Relaxed structures from a DFT study of interstitial H near the interface of amorphous Al2O3 on amorphous InGaZnO4

They can include metastable forms and reference structures, such as a clean host or a free molecule. Learned potentials proposed many of the starting structures, and made any amorphous part.

A periodic cell (Al104Ga40HIn40O316Zn40, net moment 1 μB), relaxed in HSE06:
541
Lattice="11 11 0 -11 11 0 0 0 25.6374" pbc="T T T"
O -3.414 9.461 0.228
O 7.569 9.45 0.217
O 0.268 9.896 0.243
O 0.265 20.913 0.218
Ga -2.712 3.763 0.322
Ga -2.686 14.744 0.295
In 2.573 3.951 0.467
In 2.586 14.936 0.492
O -5.306 7.201 0.635
Zn -4.099 11.225 0.622
O 5.684 7.196 0.679
Zn 6.922 11.217 0.659
Zn 3.534 11.528 0.656
Zn -7.46 11.561 0.661
In -7.429 7.514 1.045
Ga -5.326 16.291 1.041
In -1.59 20.074 1.026
Ga -5.315 5.314 1.061
O -2.062 5.343 1.111
In -0.084 6.131 1.126
In 3.54 7.493 1.117
O 1.368 7.699 1.122
In -1.586 9.063 1.066
O -2.006 16.315 1.07
In -0.033 17.124 1.131
O 1.392 18.711 1.101
O -5.174 14.207 1.155
O 5.851 14.202 1.174
O 3.827 5.378 1.287
O 3.834 16.393 1.262
O -1.906 2.694 1.612
Zn 0.009 2.905 1.644
O -7.659 9.821 1.562
O 3.346 9.805 1.591
O -7.965 13.221 1.626
O 3.066 13.189 1.634
O -1.914 13.663 1.592
Zn -0.005 13.866 1.617
O 0.381 0.965 1.718
O 0.403 11.938 1.738
Zn 1.468 9.62 1.841
Zn -9.534 9.653 1.806
O 0.901 4.531 2.203
O 0.926 15.456 2.175
O -5.176 11.281 2.298
O 5.829 11.265 2.345
O -1.272 7.519 2.536
O -2.138 10.523 2.518
O 8.794 10.563 2.46
O -1.318 18.532 2.477
Ga -5.17 13.099 2.557
Ga 5.816 13.091 2.572
O -4.643 5.554 2.843
O -4.624 16.519 2.82
Zn -2.521 16.784 2.924
Zn -2.553 5.813 2.996
O -6.738 7.702 3.049
O 4.224 7.705 3.126
Ga -0.574 11.25 3.125
Ga 10.358 11.285 3.068
In -6.737 9.882 3.445
Ga -8.164 13.031 3.427
Ga 2.853 12.995 3.432
Zn -2.155 2.862 3.512
In 4.297 9.869 3.464
Zn -2.119 13.817 3.505
O 0.412 20.723 3.466
O 0.504 9.721 3.562
O 1.068 17.691 3.694
O 1.231 6.807 3.817
O -3.814 13.035 3.797
O 7.166 13.034 3.841
O -6.393 13.643 3.864
O 4.602 13.651 3.879
Ga -0.234 18.968 3.91
Ga 1.427 4.942 3.958
Ga -0.176 7.969 3.965
Zn -6.01 15.647 3.962
Zn 4.993 15.658 3.975
Ga 1.341 15.851 3.967
In 6.043 7.271 4.14
In -3.62 10.9 4.109
In 7.37 10.886 4.139
O -8.105 11.35 4.104
In -5.012 7.32 4.233
O 2.948 11.332 4.156
O -1.657 15.51 4.236
O 1.656 3.046 4.347
O -1.693 4.527 4.297
Zn 2.878 18.105 4.265
O 6.048 9.321 4.415
O -4.974 9.374 4.359
O 1.654 13.99 4.356
O -0.863 1.476 4.451
O -0.867 12.426 4.503
O 3.253 5.177 4.62
Zn 3.007 7.157 4.605
O 3.209 16.171 4.562
O -3.145 6.847 4.946
O -3.061 17.866 4.856
Zn -9.397 10.186 5.017
O -8.043 8.831 5.104
Zn 1.724 10.153 5.145
O 3.189 8.911 5.391
O -2.301 10.066 5.506
O 8.797 10.116 5.462
Ga -5.328 13.395 5.504
Ga 5.728 13.387 5.482
O -4.827 15.185 5.495
O 6.197 15.186 5.492
Zn 0.093 3.065 5.62
O -0.462 8.073 5.739
Zn 0.164 13.886 5.671
O -0.388 19.101 5.698
O 0.862 4.935 5.865
O 6.415 11.769 5.909
O -4.488 11.852 5.905
O 0.845 15.89 5.901
In -2.741 15.993 5.899
In -2.803 4.94 5.978
O 5.118 6.788 6.013
O -5.95 6.899 6.098
In 2.768 4.052 6.405
In 9.817 11.626 6.44
In 2.785 15.042 6.375
In -2.39 19.24 6.42
In -2.446 8.202 6.499
In -1.212 11.477 6.501
O -6.887 13.345 6.596
O 4.22 13.403 6.647
Zn 0.137 6.487 6.713
O -10.182 10.752 6.71
Zn 0.245 17.546 6.705
O 0.767 10.637 6.761
In -7.162 8.337 6.922
In 4.613 8.563 6.914
O -1.305 2.732 6.98
Zn -8.31 11.96 7.12
O -1.203 13.543 7.064
O 1.454 2.556 7.183
Zn 2.903 11.983 7.232
O 1.547 13.47 7.17
O -6.889 10.43 7.291
Zn -5.335 16.35 7.305
O -1.688 17.347 7.313
Zn -5.37 5.561 7.409
O -1.749 6.294 7.352
O 6.816 8.769 7.485
O 1.691 18.722 7.602
O 1.498 7.539 7.696
O 4.216 10.532 7.737
In -4.658 10.829 7.654
O -3.531 15.357 7.703
O -3.684 4.427 7.839
O -3.988 8.823 7.791
In 6.444 10.908 7.786
O 3.984 15.651 7.949
Ga 0.774 20.332 7.923
O 4.015 4.521 8.027
Ga 0.772 9.213 7.952
O 8.471 11.558 8.015
O -2.584 11.406 8.136
In -2.894 13.524 8.5
Ga 4.59 13.978 8.534
O -4.922 12.886 8.647
In 8.104 13.616 8.561
Ga -6.592 13.705 8.555
O -0.923 20.051 8.626
In 0.201 3.008 8.814
O -0.91 9.068 8.752
O 6.065 12.851 8.774
In 0.246 14.011 8.78
Zn -2.526 5.557 9.043
O -6.833 8.368 9.01
Zn -2.496 16.494 8.97
O 4.478 8.246 9.052
O -7.713 12.194 9.121
Ga -7.162 10.264 9.186
O 3.231 12.687 9.22
O -4.906 17.063 9.209
O -5.062 6.202 9.312
O -9.067 9.798 9.349
Zn 2.09 7.047 9.393
O 1.877 9.76 9.375
O -0.165 1.067 9.523
O -1.547 3.882 9.641
In 6.565 8.124 9.614
Ga 3.727 9.803 9.623
O -0.088 12.131 9.614
H 3.856 12.063 9.634
O -1.575 14.791 9.619
Zn 2.269 18.607 9.563
In -4.72 8.223 9.672
O -5.332 10.407 9.778
O 6.965 10.203 9.865
In 9.151 10.844 9.925
O 1.622 3.927 10.016
In -1.658 10.882 9.973
O 1.63 14.979 9.957
Zn -9.46 11.524 10.143
Ga 4.79 5.282 10.249
Ga -1.027 7.91 10.239
Zn 1.554 11.44 10.209
O -2.601 18.047 10.227
Ga -0.954 18.932 10.162
O -2.698 7.095 10.282
O -6.484 14.431 10.361
O 4.588 14.589 10.361
O 0.525 17.934 10.394
O 0.409 6.827 10.482
Ga 4.753 16.407 10.454
Zn 6.304 12.032 10.627
Zn -4.868 12.252 10.56
O -2.914 12.476 10.594
O 8.141 12.617 10.562
O 3.294 6.391 10.652
O 3.252 17.502 10.8
Ga 2.876 14.061 11.037
Ga 2.851 3.045 11.159
O -1.166 20.391 11.313
O -1.241 9.392 11.386
In 1.203 16.334 11.605
In 1.101 5.261 11.69
O 3.381 9.339 11.735
O -8.872 12.447 11.69
O 2.166 12.464 11.662
In -1.782 13.83 11.703
In -1.8 2.854 11.779
Ga 4.261 7.455 11.914
O -7.627 9.402 11.894
O 5.475 5.899 11.954
Zn -3.434 6.301 12.027
Ga -6.778 7.586 12.032
O 5.863 8.475 12.022
O -5.11 8.551 11.978
Zn -3.415 17.253 11.989
O -5.533 6.007 12.114
O 5.269 12.159 12.211
O -5.745 12.246 12.253
O -0.047 14.698 12.254
O -0.051 3.641 12.35
O -2.861 4.543 12.437
O 2.862 15.251 12.435
O -2.861 15.495 12.4
O 2.82 4.273 12.509
Zn 4.998 10.284 12.481
Zn -6.025 10.372 12.454
O -0.88 1.093 12.846
O -0.855 12.106 12.826
Ga 0.974 12.309 13.047
Ga 0.942 1.292 13.08
Ga -1.196 19.954 13.099
Ga -1.211 8.968 13.187
O -2.693 18.755 13.2
O -2.704 7.781 13.272
Ga 2.281 9.075 13.285
Zn 4.373 4.88 13.384
O 3.284 7.367 13.45
Ga -8.729 9.133 13.368
Zn 4.328 15.892 13.436
O 0.54 8.277 13.459
O 3.248 18.375 13.547
O 0.545 19.281 13.455
O 0.517 5.616 13.705
Ga -5.055 13.044 13.718
Ga 5.925 13.025 13.671
O 0.636 16.602 13.663
Ga 6.697 8.425 13.774
Ga -4.323 8.461 13.791
O 1.594 10.757 13.846
O -3.21 13.181 13.82
O 7.771 13.177 13.767
O -9.463 10.773 13.946
O 5.854 14.825 14.008
O -5.114 14.854 14.02
Al 0.064 14.994 14.034
Al -3.264 4.05 14.077
Al 0.051 3.985 14.148
O -4.763 10.208 14.105
O 6.262 10.179 14.097
Al -3.222 15.046 14.065
O 1.037 13.555 14.345
O 1.025 2.53 14.385
O 9.476 9.931 14.6
Al 0.622 6.995 14.701
O -1.49 9.941 14.695
Al 0.664 17.976 14.667
In -1.688 12.064 14.814
In 9.302 12.071 14.808
O -1.584 3.77 14.888
O -1.533 14.825 14.852
O -3.511 16.571 15.041
O -3.534 5.574 15.055
O -7.896 9.24 15.146
O 3.144 9.231 15.056
O -5.267 7.613 15.238
O 5.752 7.594 15.225
O 4.139 5.697 15.316
Al 3.668 7.506 15.294
Al -7.36 7.514 15.35
O 5.314 12.443 15.362
O -5.687 12.462 15.396
O 4.125 16.7 15.352
Al 1.978 10.445 15.593
O -0.79 18.226 15.612
O 2.001 6.781 15.724
O -0.792 7.25 15.696
Al -9.057 10.449 15.686
Al -4.819 10.944 15.705
Al 6.194 10.935 15.685
Al -5.174 5.695 15.83
Al -5.16 16.67 15.806
O 1.978 17.776 15.781
O 3.082 3.413 15.868
O 3.085 14.408 15.851
Al -1.161 19.963 16.042
Al 1.419 2.532 16.125
O 0.668 4.275 16.112
Al 2.469 5.06 16.088
Al -2.374 6.503 16.078
Al 1.422 13.528 16.096
Al 2.462 16.052 16.112
Al -2.35 17.484 16.066
Al -1.157 8.985 16.194
O -3.183 11.329 16.244
O 7.827 11.333 16.233
O 0.686 15.267 16.158
O 0.536 9.655 16.343
O -8.748 12.006 16.347
O 2.257 11.992 16.297
O -2.831 8.248 16.384
O 8.201 8.239 16.372
Al -6.402 13.763 16.441
Al 4.611 13.76 16.406
O 0.457 20.668 16.396
O -0.468 1.873 16.507
O -0.453 12.877 16.467
Al -1.2 3.561 16.701
Al -1.148 14.585 16.671
O 5.552 9.742 16.797
O -5.475 9.758 16.817
O -5.246 15.099 16.779
O 5.753 15.1 16.769
Al -4.506 8.216 16.944
Al 6.522 8.203 16.93
O -2.08 5.144 17.213
O -2.054 16.144 17.209
O -7.033 7.665 17.31
O 3.965 7.668 17.287
O -2.909 13.82 17.251
O 8.067 13.812 17.282
O -4.354 6.383 17.375
O -4.331 17.376 17.357
Al -3.727 4.333 17.632
Al -3.708 15.332 17.621
O -8.281 10.163 17.72
O 2.774 10.176 17.706
Al -3.101 12.17 17.789
Al 7.9 12.152 17.795
O 2.517 5.23 17.859
Al -6.819 9.314 17.858
Al 4.221 9.304 17.856
O 4.319 12.93 17.922
O 2.543 16.212 17.881
Al 1.039 9.595 18.044
O -6.706 12.938 17.954
O 1.541 2.591 18.083
Al 2.661 12.053 18.133
O 1.556 13.565 18.067
Al 0.977 20.582 18.108
Al -8.369 12.056 18.172
Al 2.739 6.89 18.332
Al 2.735 17.879 18.346
O -0.838 9.097 18.435
O -0.682 3.521 18.515
O -0.664 14.509 18.507
Al -0.117 1.794 18.642
Al 1.145 4.318 18.631
O 1.374 7.964 18.56
Al -0.099 12.785 18.634
Al 1.153 15.305 18.621
O 1.376 18.947 18.58
O -0.802 20.094 18.6
O -4.284 8.489 18.725
O 6.728 8.482 18.714
O -4.512 11.547 18.659
O 6.488 11.522 18.655
O -1.666 11.814 18.746
O -10.134 11.214 18.843
O 0.871 11.187 18.823
O 9.322 11.813 18.773
O 0.11 5.76 18.875
O 0.123 16.749 18.9
Al -3.795 17.774 19.149
Al -1.549 5.062 19.206
Al -3.803 6.783 19.155
Al -0.305 7.445 19.246
Al -1.534 16.047 19.212
O -3.542 4.757 19.341
O -2.061 6.853 19.321
O -3.538 15.746 19.333
O -2.058 17.829 19.334
Al -0.306 18.436 19.288
Al -5.884 12.511 19.487
Al 5.129 12.511 19.471
O 4.557 9.344 19.643
O -6.455 9.355 19.639
Al -1.51 10.289 19.612
Al 9.481 10.305 19.671
Al -4.622 9.971 19.791
Al 6.382 9.957 19.798
O 3.457 6.749 19.945
O -7.662 11.886 19.905
O 3.35 11.895 19.879
O 3.468 17.742 19.955
O 1.862 4.26 20.343
O 1.874 15.243 20.34
O -5.048 6.391 20.37
O 5.948 6.389 20.355
O 0.458 12.9 20.439
O 0.444 1.923 20.451
O -2.993 10.157 20.481
O 7.991 10.161 20.512
O -5.018 13.81 20.46
O 5.994 13.802 20.459
Al -6.151 7.77 20.739
Al 4.845 7.764 20.75
Al -10.038 11.21 20.728
Al 0.978 11.184 20.703
Al -4.847 15.627 20.788
Al 6.153 15.625 20.799
O -1.24 4.728 20.935
O -8.954 9.76 20.85
O 2.088 9.759 20.855
Al 3.768 10.488 20.939
O -5.422 11.357 20.887
O 5.57 11.355 20.883
O -1.229 15.703 20.941
O 0.112 7.489 20.975
O -0.543 10.329 21.045
Al -7.261 10.457 20.951
O 0.099 18.473 21.015
Al 2.942 5.484 21.053
Al 2.95 16.47 21.055
O -0.569 21.39 21.103
Al 1.289 3.012 21.472
O -4.799 8.795 21.451
O 6.198 8.781 21.463
Al 1.299 13.996 21.462
O 4.37 4.584 21.637
O 4.372 15.562 21.642
Al 0.046 5.796 21.791
Al 1.668 8.171 21.767
Al -4.4 12.67 21.812
Al 6.6 12.661 21.823
Al 0.058 16.775 21.807
Al 1.654 19.174 21.77
O 3.611 8.211 22.022
O -7.385 8.268 21.998
O 1.809 6.28 22.147
Al -3.403 9.625 22.114
Al 7.588 9.616 22.14
O 1.828 17.284 22.148
O -2.737 13.345 22.242
O -3.813 4.854 22.311
O 8.264 13.349 22.256
O -3.814 15.853 22.302
Al -2.123 4.207 22.39
Al -2.126 15.199 22.389
O -10.006 11.478 22.537
O 0.985 11.454 22.517
O 2.683 13.442 22.497
O -8.319 13.471 22.499
O 0.408 3.973 22.629
O 0.441 14.97 22.628
O -7.143 10.942 22.749
Al -0.394 10.226 22.849
O 3.862 10.929 22.752
Al 4.138 14.35 22.914
Al -6.858 14.371 22.906
Al -0.396 21.248 22.88
O -1.942 9.075 22.969
O 9.054 9.075 22.995
O -3.999 11.109 22.997
O 6.984 11.1 23.004
O -1.215 5.951 23.075
O -5.395 13.395 23.118
O 5.606 13.385 23.129
O -1.22 16.933 23.08
O 0.762 8.846 23.27
Al 2.453 11.837 23.293
Al -8.537 11.866 23.301
O 0.764 19.865 23.268
O 5.038 6.442 23.642
O -5.967 6.461 23.59
Al -6.848 7.928 23.622
Al -4.425 5.761 23.711
Al 4.139 7.9 23.653
Al -5.65 10.841 23.706
Al 5.346 10.825 23.727
Al -4.414 16.753 23.711
Al -1.724 7.468 23.75
Al -1.721 18.457 23.754
Al -2.301 12.711 23.856
Al 8.702 12.74 23.876
O -1.698 3.558 24.212
O -3.419 7.165 24.184
O -5.628 9.14 24.232
O 5.357 9.122 24.245
O -1.01 11.514 24.166
O 9.99 11.542 24.183
O -1.683 14.532 24.193
O -3.417 18.156 24.198
Al 0.09 3.929 24.323
Al 0.105 14.902 24.32
O -6.938 14.48 24.67
O 4.057 14.455 24.681
O 2.832 19.059 24.747
O 2.826 8.037 24.786
O 2.132 11.51 24.95
Al 1.041 8.389 25.012
O -8.866 11.547 24.957
Al -5.287 13.64 25.009
Al 5.711 13.629 25.024
Al 1.043 19.399 24.997
O -4.319 4.617 25.107
O -4.3 15.605 25.1
O 0.988 5.131 25.211
O -0.745 7.662 25.219
Al -4.441 8.224 25.183
Al 6.54 8.202 25.197
O -5.813 11.811 25.198
O 5.195 11.795 25.222
O -3.5 12.95 25.162
O 7.501 12.954 25.181
O 1.005 16.103 25.211
O -0.723 18.657 25.208
O 0.571 2.581 25.34
O 0.569 13.542 25.33
Al 0.429 0.752 25.493
Al 0.429 11.718 25.497
